Relaxed structures from a DFT study of Cr on Zr's site in HfZrO4 (P21)

They can include metastable forms and reference structures, such as a clean host or a free molecule. Learned potentials proposed many of the starting structures, and made any amorphous part.

A periodic cell (CrHf32O128Zr31, charge +2), relaxed in r2SCAN:
192
Lattice="10.1016 -10.1551 -0.0009 -10.1016 -10.1551 0.0009 -10.097 0 -10.5312" pbc="T T T"
Hf -19.057 -10.164 -10.458
Hf -13.983 -15.218 -10.35
Hf -13.975 -10.171 -10.362
Hf -8.935 -10.169 -10.364
Hf -3.91 -10.158 -10.367
Hf -13.989 -5.077 -10.364
Hf -8.947 -5.072 -10.354
Hf -8.908 -15.286 -10.34
O -7.97 -17.172 -9.863
O -12.944 -11.953 -9.83
O -7.906 -11.956 -9.83
O -2.85 -11.937 -9.831
O -12.999 -6.878 -9.826
O -7.902 -6.854 -9.82
O -2.779 -6.824 -9.807
O -7.867 -1.706 -9.797
O -10.28 -19.058 -9.446
O -10.303 -8.896 -9.355
O -10.321 -14.077 -9.331
O -5.256 -13.954 -9.314
O -15.377 -8.906 -9.33
O -5.26 -8.877 -9.336
O -10.313 -3.79 -9.324
O -5.257 -3.805 -9.334
O -0.177 -11.405 -9.154
O -5.328 -16.517 -9.109
O -10.293 -11.465 -9.127
O -15.318 -11.435 -9.112
O -5.231 -11.419 -9.129
O -10.314 -6.344 -9.099
O -5.228 -6.342 -9.127
O -10.023 -16.66 -8.829
O -2.887 -9.414 -8.657
O -7.973 -19.422 -8.646
O -13.003 -14.525 -8.601
O -7.931 -14.533 -8.623
O -2.914 -14.521 -8.609
O -13.005 -9.42 -8.619
O -7.956 -9.45 -8.612
O -7.958 -4.329 -8.607
Cr -8.848 -17.907 -8.241
Zr -13.945 -12.713 -8.06
Zr -8.918 -12.693 -8.06
Zr -3.84 -12.66 -8.058
Zr -13.994 -7.61 -8.072
Zr -8.93 -7.601 -8.067
Zr -3.89 -7.591 -8.062
Zr -8.931 -2.503 -8.075
Zr -6.21 -15.127 -7.758
Zr -1.182 -10.086 -7.808
Zr -11.286 -15.251 -7.652
Zr -16.295 -10.174 -7.725
Zr -11.288 -10.141 -7.747
Zr -6.242 -10.143 -7.738
Zr -6.26 -5.064 -7.737
Zr -11.301 -5.036 -7.717
O -7.704 -17.166 -7.321
O -7.203 -11.997 -7.196
O -12.272 -11.944 -7.179
O -2.135 -11.943 -7.207
O -7.227 -6.898 -7.185
O -2.202 -6.905 -7.175
O -12.344 -6.847 -7.162
O -7.241 -1.78 -7.167
O 0.247 -8.549 -7.016
O -4.858 -13.951 -6.673
O -9.926 -13.908 -6.67
O -14.997 -8.88 -6.668
O -9.944 -8.854 -6.687
O -4.854 -8.881 -6.678
O -4.908 -3.793 -6.67
O -9.934 -3.732 -6.658
O -5.087 -16.511 -6.473
O -14.975 -11.407 -6.472
O -9.904 -11.39 -6.481
O -4.849 -11.415 -6.466
O 0.2 -11.263 -6.49
O -9.947 -6.307 -6.452
O -4.876 -6.333 -6.457
O -0.068 -6.155 -6.2
O -7.265 -14.498 -6
O -2.23 -14.439 -5.964
O -12.32 -9.392 -5.988
O -7.253 -9.407 -5.98
O -2.133 -9.405 -6.017
O 2.828 -9.403 -6.005
O -7.28 -4.318 -5.965
O -2.259 -4.262 -5.99
Hf -11.271 -12.672 -5.445
Hf -6.226 -12.685 -5.433
Hf -1.166 -12.644 -5.442
Hf -11.297 -7.602 -5.44
Hf -6.235 -7.612 -5.434
Hf -1.218 -7.575 -5.386
Hf -6.224 -2.544 -5.437
Hf -6.235 -17.833 -5.342
Hf -8.943 -15.204 -5.072
Hf -3.897 -15.242 -5.105
Hf -13.963 -10.163 -5.097
Hf -8.93 -10.142 -5.114
Hf -3.848 -10.139 -5.119
Hf -8.946 -5.064 -5.084
Hf -3.901 -5.056 -5.096
Hf 1.255 -10.215 -5.035
O -2.897 -17.032 -4.59
O -7.895 -11.944 -4.566
O -2.829 -11.92 -4.558
O -7.915 -6.869 -4.569
O 2.193 -6.863 -4.622
O -2.846 -1.771 -4.556
O 2.206 -11.969 -4.533
O -2.857 -6.825 -4.545
O -0.123 -8.889 -4.18
O -5.254 -13.965 -4.078
O -0.22 -13.951 -4.061
O -10.309 -8.882 -4.104
O -5.231 -8.884 -4.083
O 4.845 -8.891 -4.061
O -5.266 -3.803 -4.064
O -0.223 -3.801 -4.061
O -10.275 -11.422 -3.883
O -5.213 -11.42 -3.872
O 4.865 -11.425 -3.864
O -5.253 -6.344 -3.854
O -5.253 -16.509 -3.843
O -0.197 -16.501 -3.837
O -0.164 -11.43 -3.85
O -0.166 -6.362 -3.733
O -2.909 -19.586 -3.363
O -2.92 -14.542 -3.361
O -7.938 -9.43 -3.363
O -2.851 -9.394 -3.391
O -7.945 -14.509 -3.328
O 2.137 -14.537 -3.328
O 2.204 -9.433 -3.343
O -2.913 -4.364 -3.342
Zr -3.891 -17.757 -2.791
Zr -8.925 -12.693 -2.801
Zr -3.869 -12.697 -2.8
Zr 1.16 -12.717 -2.761
Zr -8.928 -7.617 -2.812
Zr -3.885 -7.598 -2.792
Zr 1.176 -7.618 -2.774
Zr -3.879 -2.544 -2.796
Zr -6.244 -15.213 -2.453
Zr -1.208 -15.226 -2.459
Zr -11.312 -10.172 -2.528
Zr -6.236 -10.161 -2.493
Zr -1.201 -10.17 -2.479
Zr -6.251 -5.075 -2.463
Zr -1.2 -5.072 -2.454
Zr 3.872 -10.173 -2.442
O -2.185 -17.072 -1.952
O -7.227 -11.975 -1.915
O -2.162 -11.991 -1.919
O 2.881 -12.001 -1.909
O -7.25 -6.892 -1.899
O -2.195 -6.897 -1.897
O 2.878 -6.891 -1.925
O -2.17 -1.843 -1.932
O -9.952 -8.913 -1.484
O -4.887 -13.954 -1.404
O 0.178 -13.993 -1.388
O -4.886 -8.888 -1.415
O 0.148 -8.896 -1.444
O 5.215 -8.89 -1.402
O -4.897 -3.812 -1.393
O 0.164 -3.812 -1.396
O -4.863 -16.501 -1.182
O -9.924 -11.435 -1.223
O -4.864 -11.424 -1.201
O 0.183 -11.441 -1.191
O 5.233 -11.433 -1.194
O -4.878 -6.348 -1.194
O 0.12 -16.523 -1.111
O 0.171 -6.358 -1.144
O -2.236 -14.473 -0.725
O 2.83 -14.516 -0.674
O -7.265 -9.419 -0.722
O -2.224 -9.422 -0.718
O 2.824 -9.406 -0.704
O 7.863 -9.428 -0.749
O -2.233 -4.328 -0.687
O 2.825 -4.314 -0.69
Hf -1.244 -17.847 -0.226
Hf -6.23 -12.686 -0.165
Hf -1.177 -12.725 -0.157
Hf 3.859 -12.697 -0.162
Hf -6.224 -7.646 -0.194
Hf -1.207 -7.62 -0.165
Hf 3.856 -7.608 -0.167
Hf -1.194 -2.541 -0.177

A periodic cell (CrHf32O128Zr31, atomic moments summing to 1.8 μB), relaxed in r2SCAN:
192
Lattice="10.1016 -10.1551 -0.0009 -10.1016 -10.1551 0.0009 -10.097 0 -10.5312" pbc="T T T"
Hf -19.027 -10.151 -10.39
Hf -13.966 -10.166 -10.363
Hf -8.927 -10.154 -10.36
Hf -3.872 -10.16 -10.354
Hf -13.98 -5.076 -10.357
Hf -8.911 -15.269 -10.324
Hf -13.97 -15.223 -10.342
Hf -8.929 -5.072 -10.349
O -7.884 -17.076 -9.812
O -12.942 -11.962 -9.832
O -2.853 -11.959 -9.832
O -7.897 -11.942 -9.834
O -12.958 -6.875 -9.821
O -7.893 -6.867 -9.818
O -2.798 -6.842 -9.811
O -7.877 -1.753 -9.811
O -10.235 -19.022 -9.345
O -10.31 -14.019 -9.335
O -5.252 -13.969 -9.326
O -15.34 -8.896 -9.339
O -10.295 -8.884 -9.328
O -5.239 -8.887 -9.334
O -10.298 -3.792 -9.325
O -5.247 -3.805 -9.329
O -5.245 -16.512 -9.117
O -15.316 -11.431 -9.121
O -10.287 -11.437 -9.131
O -5.225 -11.425 -9.117
O -0.176 -11.399 -9.135
O -10.287 -6.341 -9.105
O -5.219 -6.348 -9.122
O -10.116 -16.594 -8.975
O -7.945 -19.509 -8.624
O -12.988 -14.533 -8.595
O -7.931 -14.49 -8.618
O -2.898 -14.526 -8.606
O -12.99 -9.441 -8.612
O -7.942 -9.447 -8.606
O -2.863 -9.427 -8.625
O -7.945 -4.356 -8.601
Cr -8.789 -17.867 -8.247
Zr -13.949 -12.707 -8.055
Zr -8.923 -12.68 -8.064
Zr -13.976 -7.616 -8.062
Zr -8.917 -7.605 -8.058
Zr -3.862 -7.608 -8.056
Zr -8.925 -2.518 -8.065
Zr -3.849 -12.681 -8.049
Zr -6.258 -15.223 -7.758
Zr -11.251 -15.271 -7.693
Zr -16.324 -10.158 -7.739
Zr -11.282 -10.14 -7.731
Zr -6.232 -10.149 -7.73
Zr -1.126 -10.071 -7.732
Zr -11.291 -5.054 -7.722
Zr -6.235 -5.069 -7.728
O -7.448 -17.141 -7.265
O -12.261 -11.961 -7.182
O -7.215 -11.985 -7.186
O -2.145 -11.963 -7.195
O -12.292 -6.883 -7.17
O -7.212 -6.905 -7.181
O -2.186 -6.914 -7.173
O -7.215 -1.82 -7.192
O -4.882 -13.976 -6.681
O -9.919 -13.921 -6.672
O -14.982 -8.89 -6.683
O -9.927 -8.867 -6.666
O -4.859 -8.887 -6.67
O 0.253 -8.766 -6.729
O -9.928 -3.782 -6.663
O -4.886 -3.803 -6.668
O -4.978 -16.521 -6.465
O -14.962 -11.418 -6.464
O -9.907 -11.399 -6.465
O -4.854 -11.428 -6.458
O 0.201 -11.375 -6.478
O -9.922 -6.329 -6.452
O -4.863 -6.34 -6.453
O 0.036 -6.217 -6.296
O -7.262 -14.516 -5.977
O -2.223 -14.473 -5.966
O 2.879 -9.455 -5.965
O -12.312 -9.4 -5.969
O -7.252 -9.409 -5.968
O -2.166 -9.423 -5.973
O -7.264 -4.328 -5.965
O -2.226 -4.296 -5.972
Hf -6.28 -17.809 -5.424
Hf -11.278 -12.685 -5.438
Hf -6.23 -12.702 -5.441
Hf -1.175 -12.669 -5.446
Hf -11.282 -7.609 -5.43
Hf -6.224 -7.613 -5.429
Hf -1.156 -7.599 -5.424
Hf -6.234 -2.53 -5.432
Hf -8.945 -15.218 -5.076
Hf -3.902 -15.244 -5.104
Hf -13.983 -10.152 -5.097
Hf -3.86 -10.152 -5.103
Hf -8.927 -10.147 -5.095
Hf 1.174 -10.121 -5.115
Hf -8.934 -5.068 -5.087
Hf -3.876 -5.068 -5.093
O -2.868 -17.029 -4.575
O -7.899 -11.953 -4.566
O -2.848 -11.949 -4.563
O 2.193 -11.946 -4.569
O -7.902 -6.871 -4.559
O -2.842 -6.855 -4.552
O 2.19 -6.87 -4.564
O -2.849 -1.782 -4.559
O -5.248 -13.961 -4.074
O -0.206 -13.952 -4.068
O -10.301 -8.877 -4.07
O -5.238 -8.883 -4.072
O -0.186 -8.875 -4.072
O 4.844 -8.872 -4.076
O -5.251 -3.798 -4.064
O -0.209 -3.796 -4.057
O -5.242 -16.498 -3.851
O -10.28 -11.414 -3.862
O -5.227 -11.426 -3.863
O -0.183 -11.41 -3.875
O 4.866 -11.414 -3.86
O -5.24 -6.343 -3.852
O -0.184 -16.495 -3.845
O -0.164 -6.344 -3.775
O -2.907 -14.541 -3.35
O -2.886 -9.444 -3.35
O 2.167 -9.438 -3.352
O -2.904 -19.596 -3.342
O -7.938 -14.51 -3.321
O 2.153 -14.521 -3.34
O -7.941 -9.437 -3.345
O -2.901 -4.364 -3.333
Zr -3.876 -17.753 -2.792
Zr -8.919 -12.684 -2.796
Zr -3.863 -12.693 -2.799
Zr 1.173 -12.68 -2.802
Zr -8.92 -7.605 -2.793
Zr -3.863 -7.602 -2.802
Zr 1.184 -7.608 -2.771
Zr -3.873 -2.527 -2.796
Zr -6.234 -15.219 -2.458
Zr -1.195 -15.223 -2.458
Zr -6.228 -10.151 -2.477
Zr 3.86 -10.15 -2.464
Zr -11.294 -10.147 -2.478
Zr -1.182 -10.148 -2.472
Zr -6.24 -5.066 -2.461
Zr -1.19 -5.067 -2.454
O -2.159 -17.075 -1.921
O -7.212 -11.981 -1.915
O -2.153 -11.992 -1.924
O 2.889 -11.993 -1.921
O -7.225 -6.899 -1.902
O -2.168 -6.906 -1.903
O 2.895 -6.898 -1.91
O -2.16 -1.829 -1.921
O -4.874 -13.956 -1.4
O 0.183 -13.968 -1.403
O -9.923 -8.888 -1.417
O -4.866 -8.887 -1.411
O 0.175 -8.885 -1.4
O 5.229 -8.884 -1.404
O -4.878 -3.804 -1.399
O 0.177 -3.802 -1.394
O -4.849 -16.497 -1.183
O -9.909 -11.42 -1.202
O -4.855 -11.422 -1.199
O 0.194 -11.422 -1.201
O 5.24 -11.421 -1.193
O -4.858 -6.344 -1.195
O 0.188 -6.344 -1.161
O 0.166 -16.503 -1.145
O -2.212 -14.486 -0.708
O 2.846 -14.508 -0.684
O -7.248 -9.416 -0.711
O -2.202 -9.417 -0.701
O 2.84 -9.406 -0.702
O 7.908 -9.417 -0.696
O -2.211 -4.329 -0.687
O 2.843 -4.326 -0.685
Hf -1.173 -17.794 -0.154
Hf -6.222 -12.689 -0.165
Hf -1.168 -12.708 -0.17
Hf 3.872 -12.695 -0.163
Hf -6.209 -7.632 -0.174
Hf -1.182 -7.615 -0.159
Hf 3.878 -7.611 -0.163
Hf -1.179 -2.53 -0.164

A periodic cell (CrHf32O128Zr31, charge -2, atomic moments summing to 3.5 μB), relaxed in r2SCAN:
192
Lattice="10.1016 -10.1551 -0.0009 -10.1016 -10.1551 0.0009 -10.097 0 -10.5312" pbc="T T T"
Hf -13.962 -15.242 -10.356
Hf -19.027 -10.16 -10.353
Hf -3.859 -10.153 -10.354
Hf -13.986 -10.15 -10.359
Hf -8.925 -10.135 -10.363
Hf -13.983 -5.068 -10.355
Hf -8.92 -5.06 -10.354
Hf -8.946 -15.258 -10.321
O -2.897 -6.916 -9.865
O -7.95 -1.933 -9.91
O -7.893 -17.012 -9.816
O -2.863 -11.969 -9.844
O -12.942 -11.948 -9.836
O -7.888 -11.919 -9.837
O -12.945 -6.868 -9.824
O -7.899 -6.877 -9.835
O -10.434 -16.402 -9.27
O -5.241 -13.96 -9.341
O -10.274 -13.903 -9.326
O -15.359 -8.883 -9.322
O -10.294 -8.86 -9.326
O -5.249 -8.889 -9.334
O -0.149 -8.853 -9.325
O -10.3 -3.797 -9.329
O -5.24 -3.815 -9.339
O -0.213 -11.413 -9.152
O -5.217 -16.497 -9.125
O -15.325 -11.442 -9.138
O -10.281 -11.385 -9.134
O -5.225 -11.422 -9.116
O -10.28 -6.329 -9.122
O -5.242 -6.346 -9.127
O -7.94 -19.954 -8.609
O -12.984 -14.54 -8.611
O -7.938 -14.478 -8.615
O -2.888 -14.524 -8.605
O -12.996 -9.44 -8.611
O -7.943 -9.436 -8.606
O -2.873 -9.448 -8.608
O -7.954 -4.394 -8.593
Cr -8.778 -17.895 -8.15
Zr -13.952 -12.708 -8.066
Zr -8.923 -12.658 -8.072
Zr -3.857 -12.686 -8.054
Zr -13.975 -7.601 -8.053
Zr -8.913 -7.59 -8.065
Zr -3.857 -7.612 -8.075
Zr -8.901 -2.494 -8.091
Zr -11.232 -15.257 -7.741
Zr -6.292 -15.277 -7.722
Zr -16.327 -10.185 -7.72
Zr -11.285 -10.126 -7.729
Zr -6.228 -10.145 -7.734
Zr -1.107 -10.063 -7.734
Zr -6.231 -5.064 -7.731
Zr -11.276 -5.048 -7.731
O -7.205 -17.068 -7.167
O -12.257 -11.963 -7.197
O -7.208 -11.969 -7.186
O -2.145 -11.964 -7.199
O -12.253 -6.899 -7.189
O -7.202 -6.913 -7.188
O -2.174 -6.917 -7.199
O -7.16 -1.925 -7.202
O -4.884 -13.967 -6.678
O -9.91 -13.912 -6.674
O -14.944 -8.877 -6.654
O -9.916 -8.86 -6.668
O -4.867 -8.882 -6.67
O -9.907 -3.779 -6.676
O -4.867 -3.811 -6.672
O 0.234 -8.823 -6.634
O -4.842 -16.498 -6.462
O -14.938 -11.431 -6.454
O -9.909 -11.389 -6.468
O -4.849 -11.418 -6.461
O 0.217 -11.389 -6.488
O -9.902 -6.324 -6.468
O -4.855 -6.343 -6.461
O 0.062 -6.225 -6.354
O -7.26 -14.481 -5.956
O -2.201 -14.472 -5.971
O -12.297 -9.402 -5.96
O -7.25 -9.405 -5.965
O -2.184 -9.41 -5.973
O -2.222 -4.291 -5.974
O 2.891 -9.455 -5.948
O -7.236 -4.363 -5.948
Hf -6.253 -17.768 -5.469
Hf -1.165 -12.662 -5.462
Hf -11.279 -12.682 -5.447
Hf -6.223 -12.691 -5.445
Hf -11.274 -7.598 -5.437
Hf -6.219 -7.605 -5.431
Hf -1.147 -7.594 -5.443
Hf -6.222 -2.544 -5.429
Hf -8.945 -15.223 -5.095
Hf -3.883 -15.221 -5.106
Hf -13.985 -10.138 -5.092
Hf -8.926 -10.143 -5.093
Hf -3.862 -10.144 -5.106
Hf 1.166 -10.104 -5.118
Hf -8.93 -5.059 -5.097
Hf -3.864 -5.071 -5.102
O -2.845 -17.018 -4.566
O 2.197 -11.953 -4.581
O -7.9 -11.945 -4.571
O -2.844 -11.945 -4.572
O -7.902 -6.869 -4.568
O -2.843 -6.861 -4.559
O 2.189 -6.875 -4.555
O -2.844 -1.783 -4.56
O -5.243 -13.948 -4.073
O -0.198 -13.94 -4.076
O -10.293 -8.867 -4.067
O -5.241 -8.875 -4.069
O 4.856 -8.872 -4.059
O -5.238 -3.803 -4.064
O -0.203 -3.79 -4.065
O -0.204 -8.861 -4.045
O -5.229 -16.489 -3.869
O -0.184 -16.485 -3.88
O -10.28 -11.407 -3.865
O -5.226 -11.412 -3.865
O -0.181 -11.4 -3.88
O 4.872 -11.414 -3.859
O -5.235 -6.339 -3.856
O -0.17 -6.334 -3.805
O -2.888 -19.589 -3.343
O -7.946 -14.512 -3.326
O -2.892 -14.518 -3.349
O 2.153 -14.518 -3.344
O -7.941 -9.445 -3.341
O -2.895 -9.443 -3.344
O 2.153 -9.443 -3.342
O -2.892 -4.363 -3.337
Zr -3.867 -17.752 -2.798
Zr -8.919 -12.673 -2.799
Zr -3.863 -12.678 -2.804
Zr 1.184 -12.671 -2.81
Zr -8.92 -7.593 -2.798
Zr -3.87 -7.596 -2.799
Zr 1.186 -7.599 -2.785
Zr -3.867 -2.522 -2.797
Zr -6.234 -15.224 -2.48
Zr -1.178 -15.215 -2.47
Zr -11.283 -10.134 -2.458
Zr -6.23 -10.137 -2.462
Zr -1.18 -10.13 -2.471
Zr 3.87 -10.135 -2.473
Zr -6.242 -5.062 -2.455
Zr -1.184 -5.06 -2.459
O -2.153 -17.049 -1.922
O -7.194 -11.987 -1.94
O -2.152 -11.976 -1.933
O 2.894 -11.982 -1.93
O -7.199 -6.914 -1.927
O -2.163 -6.902 -1.912
O 2.9 -6.908 -1.922
O -2.158 -1.827 -1.924
O -4.869 -13.959 -1.415
O 0.173 -13.947 -1.41
O -9.922 -8.869 -1.404
O -4.866 -8.877 -1.401
O 0.178 -8.873 -1.391
O 5.236 -8.877 -1.401
O -4.87 -3.799 -1.408
O 0.183 -3.799 -1.399
O -4.857 -16.491 -1.206
O 0.229 -16.49 -1.248
O -9.908 -11.416 -1.213
O -4.85 -11.416 -1.205
O 0.199 -11.406 -1.206
O 5.24 -11.414 -1.194
O -4.86 -6.336 -1.192
O 0.193 -6.334 -1.176
O -2.206 -14.478 -0.706
O 2.84 -14.491 -0.702
O -7.253 -9.409 -0.694
O -2.206 -9.41 -0.697
O 2.847 -9.4 -0.705
O 7.91 -9.427 -0.694
O 2.867 -4.365 -0.701
O -2.203 -4.333 -0.693
Hf -1.141 -17.739 -0.15
Hf -6.22 -12.71 -0.18
Hf -1.166 -12.685 -0.174
Hf 3.873 -12.699 -0.166
Hf -1.18 -7.604 -0.163
Hf 3.886 -7.606 -0.17
Hf -1.175 -2.525 -0.168
Hf -6.247 -7.602 -0.149

A periodic cell (CrHf32O128Zr31, charge -4, atomic moments summing to 3.4 μB), relaxed in r2SCAN:
192
Lattice="10.1016 -10.1551 -0.0009 -10.1016 -10.1551 0.0009 -10.097 0 -10.5312" pbc="T T T"
Hf -13.97 -10.169 -10.353
Hf -3.857 -10.147 -10.352
Hf -13.976 -5.058 -10.352
Hf -8.916 -5.069 -10.35
Hf -8.927 -15.273 -10.308
Hf -13.957 -15.242 -10.341
Hf -19.064 -10.158 -10.336
Hf -8.927 -10.13 -10.346
O -2.854 -11.969 -9.853
O -2.899 -6.928 -9.859
O -7.943 -1.918 -9.891
O -7.85 -16.954 -9.84
O -12.932 -11.966 -9.826
O -7.876 -11.892 -9.838
O -12.96 -6.858 -9.806
O -7.901 -6.876 -9.82
O -5.208 -13.917 -9.351
O -15.292 -8.885 -9.359
O -0.268 -8.947 -9.378
O -10.433 -16.402 -9.283
O -10.254 -13.903 -9.335
O -10.3 -8.86 -9.307
O -5.25 -8.881 -9.33
O -10.295 -3.82 -9.338
O -5.243 -3.814 -9.329
O -5.248 -16.451 -9.115
O -0.212 -11.454 -9.136
O -15.32 -11.432 -9.14
O -10.269 -11.388 -9.118
O -5.22 -11.402 -9.114
O -10.285 -6.341 -9.108
O -5.244 -6.344 -9.115
O -7.885 -14.406 -8.655
O -8.017 -19.947 -8.576
O -12.99 -14.547 -8.603
O -2.879 -14.509 -8.603
O -12.981 -9.453 -8.599
O -2.895 -9.476 -8.593
O -7.94 -9.417 -8.602
O -7.953 -4.406 -8.586
Zr -13.956 -12.697 -8.05
Zr -8.91 -12.657 -8.053
Zr -3.836 -12.653 -8.066
Zr -8.918 -7.593 -8.053
Zr -3.853 -7.624 -8.069
Zr -8.898 -2.509 -8.079
Zr -14.045 -7.609 -8.047
Cr -8.123 -18.041 -7.933
Zr -11.229 -15.294 -7.746
Zr -6.261 -15.159 -7.684
Zr -16.319 -10.123 -7.694
Zr -11.292 -10.138 -7.71
Zr -6.224 -10.117 -7.735
Zr -1.075 -10.056 -7.729
Zr -11.293 -5.073 -7.724
Zr -6.23 -5.066 -7.722
O -12.249 -11.973 -7.193
O -2.133 -11.981 -7.194
O -7.195 -11.9 -7.186
O -2.186 -6.951 -7.191
O -12.276 -6.913 -7.175
O -7.202 -6.914 -7.182
O -7.172 -1.936 -7.195
O -7.523 -16.53 -6.811
O -9.918 -13.94 -6.734
O -4.848 -13.933 -6.658
O -9.903 -8.871 -6.659
O -4.873 -8.864 -6.655
O -9.917 -3.806 -6.677
O -4.876 -3.814 -6.67
O -14.817 -8.931 -6.568
O -4.886 -16.505 -6.488
O -4.821 -11.383 -6.47
O 0.216 -11.426 -6.473
O 0.227 -8.879 -6.546
O -9.908 -6.341 -6.461
O -4.856 -6.336 -6.451
O -14.928 -11.448 -6.449
O -9.89 -11.411 -6.445
O -0.034 -6.223 -6.3
O -2.203 -14.494 -5.96
O -2.203 -9.42 -5.973
O -2.242 -4.291 -5.979
O -7.263 -14.25 -5.949
O -12.25 -9.441 -5.924
O -7.249 -9.393 -5.949
O -7.237 -4.377 -5.942
O 2.927 -9.621 -5.827
Hf -6.299 -17.87 -5.604
Hf -1.173 -12.685 -5.457
Hf -11.248 -12.736 -5.443
Hf -6.199 -12.607 -5.424
Hf -11.285 -7.616 -5.436
Hf -6.219 -7.598 -5.423
Hf -1.147 -7.631 -5.414
Hf -6.231 -2.534 -5.442
Hf -8.766 -15.393 -5.198
Hf -3.899 -15.234 -5.091
Hf -13.975 -10.15 -5.066
Hf 1.138 -10.15 -5.072
Hf -8.927 -10.139 -5.08
Hf -3.856 -10.13 -5.091
Hf -8.935 -5.067 -5.096
Hf -3.864 -5.07 -5.097
O -2.847 -17.023 -4.565
O 2.172 -12.028 -4.565
O -2.845 -11.945 -4.569
O -7.907 -6.872 -4.568
O -2.822 -1.811 -4.551
O -7.866 -11.882 -4.533
O 2.217 -7.012 -4.474
O -2.842 -6.861 -4.545
O -0.199 -13.958 -4.077
O -5.233 -13.916 -4.07
O -10.291 -8.874 -4.053
O -5.242 -8.864 -4.063
O -5.238 -3.801 -4.066
O -0.15 -3.837 -4.107
O -0.23 -8.892 -3.982
O 4.839 -8.858 -4.029
O -0.192 -16.494 -3.88
O -10.267 -11.43 -3.853
O -0.198 -11.428 -3.862
O 4.876 -11.416 -3.856
O -5.234 -6.337 -3.851
O -5.189 -16.446 -3.833
O -5.208 -11.385 -3.844
O -0.127 -6.377 -3.775
O -7.912 -14.559 -3.363
O -2.889 -14.511 -3.351
O -2.886 -19.587 -3.338
O 2.144 -14.549 -3.336
O 2.107 -9.516 -3.275
O -7.936 -9.426 -3.327
O -2.893 -9.443 -3.33
O -2.876 -4.372 -3.336
Zr -3.88 -17.749 -2.794
Zr -8.907 -12.718 -2.833
Zr -3.861 -12.675 -2.796
Zr 1.188 -12.69 -2.797
Zr -8.92 -7.588 -2.793
Zr -3.872 -7.596 -2.786
Zr -3.857 -2.53 -2.803
Zr 1.195 -7.632 -2.735
Zr -6.214 -15.22 -2.466
Zr -1.184 -15.228 -2.468
Zr -11.281 -10.144 -2.455
Zr 3.874 -10.128 -2.471
Zr -6.24 -5.061 -2.452
Zr -1.15 -5.081 -2.493
Zr -6.243 -10.136 -2.445
Zr -1.179 -10.137 -2.446
O -2.155 -17.046 -1.919
O -7.194 -12.001 -1.935
O -2.157 -11.979 -1.919
O 2.901 -11.989 -1.936
O -7.183 -6.921 -1.937
O -2.158 -6.913 -1.907
O 2.904 -6.895 -1.89
O -2.155 -1.838 -1.921
O -4.857 -13.954 -1.401
O 0.159 -13.956 -1.419
O -9.923 -8.874 -1.41
O -4.869 -8.886 -1.413
O 5.232 -8.869 -1.388
O -4.861 -3.801 -1.41
O 0.195 -3.815 -1.419
O 0.243 -16.495 -1.257
O 0.169 -8.887 -1.346
O -4.853 -16.491 -1.185
O -9.909 -11.43 -1.209
O -4.852 -11.419 -1.2
O 0.203 -11.416 -1.192
O 5.243 -11.411 -1.195
O -4.85 -6.334 -1.186
O 0.187 -6.345 -1.151
O -2.206 -14.484 -0.7
O 2.841 -14.465 -0.725
O -7.26 -9.409 -0.667
O -2.207 -9.404 -0.688
O 2.844 -9.387 -0.694
O 7.886 -9.437 -0.724
O 2.862 -4.355 -0.691
O -2.193 -4.345 -0.698
Hf -6.221 -12.699 -0.164
Hf -1.154 -12.699 -0.161
Hf 3.87 -12.687 -0.169
Hf 3.886 -7.601 -0.158
Hf -1.166 -2.544 -0.17
Hf -1.126 -17.749 -0.131
Hf -6.243 -7.597 -0.138
Hf -1.194 -7.6 -0.138
